Relaxed structures: In0.25Ga0.75As/Al0.9375Ga0.0625As0.75Sb0.25 on GaAs(001)

Each layer is strained to the substrate's lattice, and an alloy is one quasirandom cell.

A superlattice of the two layers (Al22As42Ga19In7Sb6), relaxed in r2SCAN:
96
Lattice="7.9917 0 0 0 7.9917 0 0 0 35.3347" pbc="T T T"
Ga 7.947 3.979 0.625
In 7.977 0.007 0.66
Ga 4.04 3.902 0.724
Ga 4.024 0.093 0.758
As 1.971 3.966 2.002
As 2.074 0.025 2.143
As 6.017 3.962 2.187
As 5.936 0.029 2.273
Ga 5.982 5.976 3.624
In 1.98 2.037 3.714
Ga 6.005 2.012 3.708
In 2.01 5.952 3.657
As 4.087 2.01 5.214
As 7.895 2.001 5.244
As 4.108 5.976 5.167
As 7.881 5.987 5.154
Ga 4.048 4.012 6.592
Ga 7.936 4.024 6.611
Ga 4.047 7.971 6.589
Ga 7.941 7.96 6.605
As 2.012 4.083 7.931
As 2.003 7.898 7.95
As 5.974 3.999 8.065
As 5.989 7.987 8.084
In 2.021 2.006 9.481
Ga 5.977 2.013 9.478
Ga 2.023 5.976 9.463
Ga 5.981 5.978 9.476
As 7.984 5.906 10.846
As 7.884 2.089 10.944
As 4.02 5.99 10.928
As 4.111 1.993 11.026
Ga 4.046 4.018 12.397
Ga 7.93 4.023 12.397
Ga 4.074 7.961 12.396
In 7.917 7.965 12.408
As 1.993 4.008 13.703
As 2.102 7.981 13.759
As 5.982 4.026 13.927
As 5.894 7.966 14.032
In 2.029 2.004 15.329
Ga 5.955 2.026 15.383
In 2.012 5.989 15.365
Ga 5.965 5.967 15.443
As 7.916 1.986 16.833
As 4.063 2.008 16.931
As 7.918 6 16.909
As 4.055 5.985 16.96
Al 4.019 0.008 18.349
Al 7.959 0.032 18.294
Al 0.052 3.96 18.25
Al 3.922 3.989 18.338
As 1.97 0.025 19.707
As 6.014 0.029 19.773
As 1.956 3.963 19.783
Sb 6.016 3.98 19.861
Al 1.899 6.024 21.131
Al 1.981 1.955 21.233
Al 6.107 6.138 21.282
Ga 5.998 1.882 21.358
As 0.029 1.934 22.734
As 3.958 1.903 22.717
Sb 3.964 6.047 22.72
As 0.047 6.07 22.732
Al 0.005 4.001 24.041
Al 3.991 3.873 24.122
Al 0.019 0.01 24.262
Al 3.979 0.079 24.351
As 1.974 0.019 25.729
As 6.017 0.018 25.727
Sb 1.975 3.987 25.734
Sb 6.016 3.989 25.725
Al 1.993 6.119 27.242
Al 1.981 1.883 27.26
Al 6.013 1.9 27.278
Al 5.996 6.102 27.261
As 0.018 1.937 28.687
As 3.98 1.932 28.668
As 0.015 6.056 28.69
As 3.978 6.067 28.671
Al 0.098 3.982 30.014
Al 3.889 3.998 29.985
Al 0.013 0.018 30.185
Al 3.987 0.005 30.192
As 2.006 3.974 31.534
Sb 5.977 3.991 31.511
As 1.992 0.017 31.628
As 6.005 0.033 31.593
Al 1.938 5.963 32.973
Al 6.085 6.081 33.027
Al 2.019 2.022 33.055
Ga 5.971 1.955 33.102
As 0.001 2.075 34.443
As 0.016 5.91 34.461
As 3.998 1.985 34.553
Sb 4.01 6.008 34.564
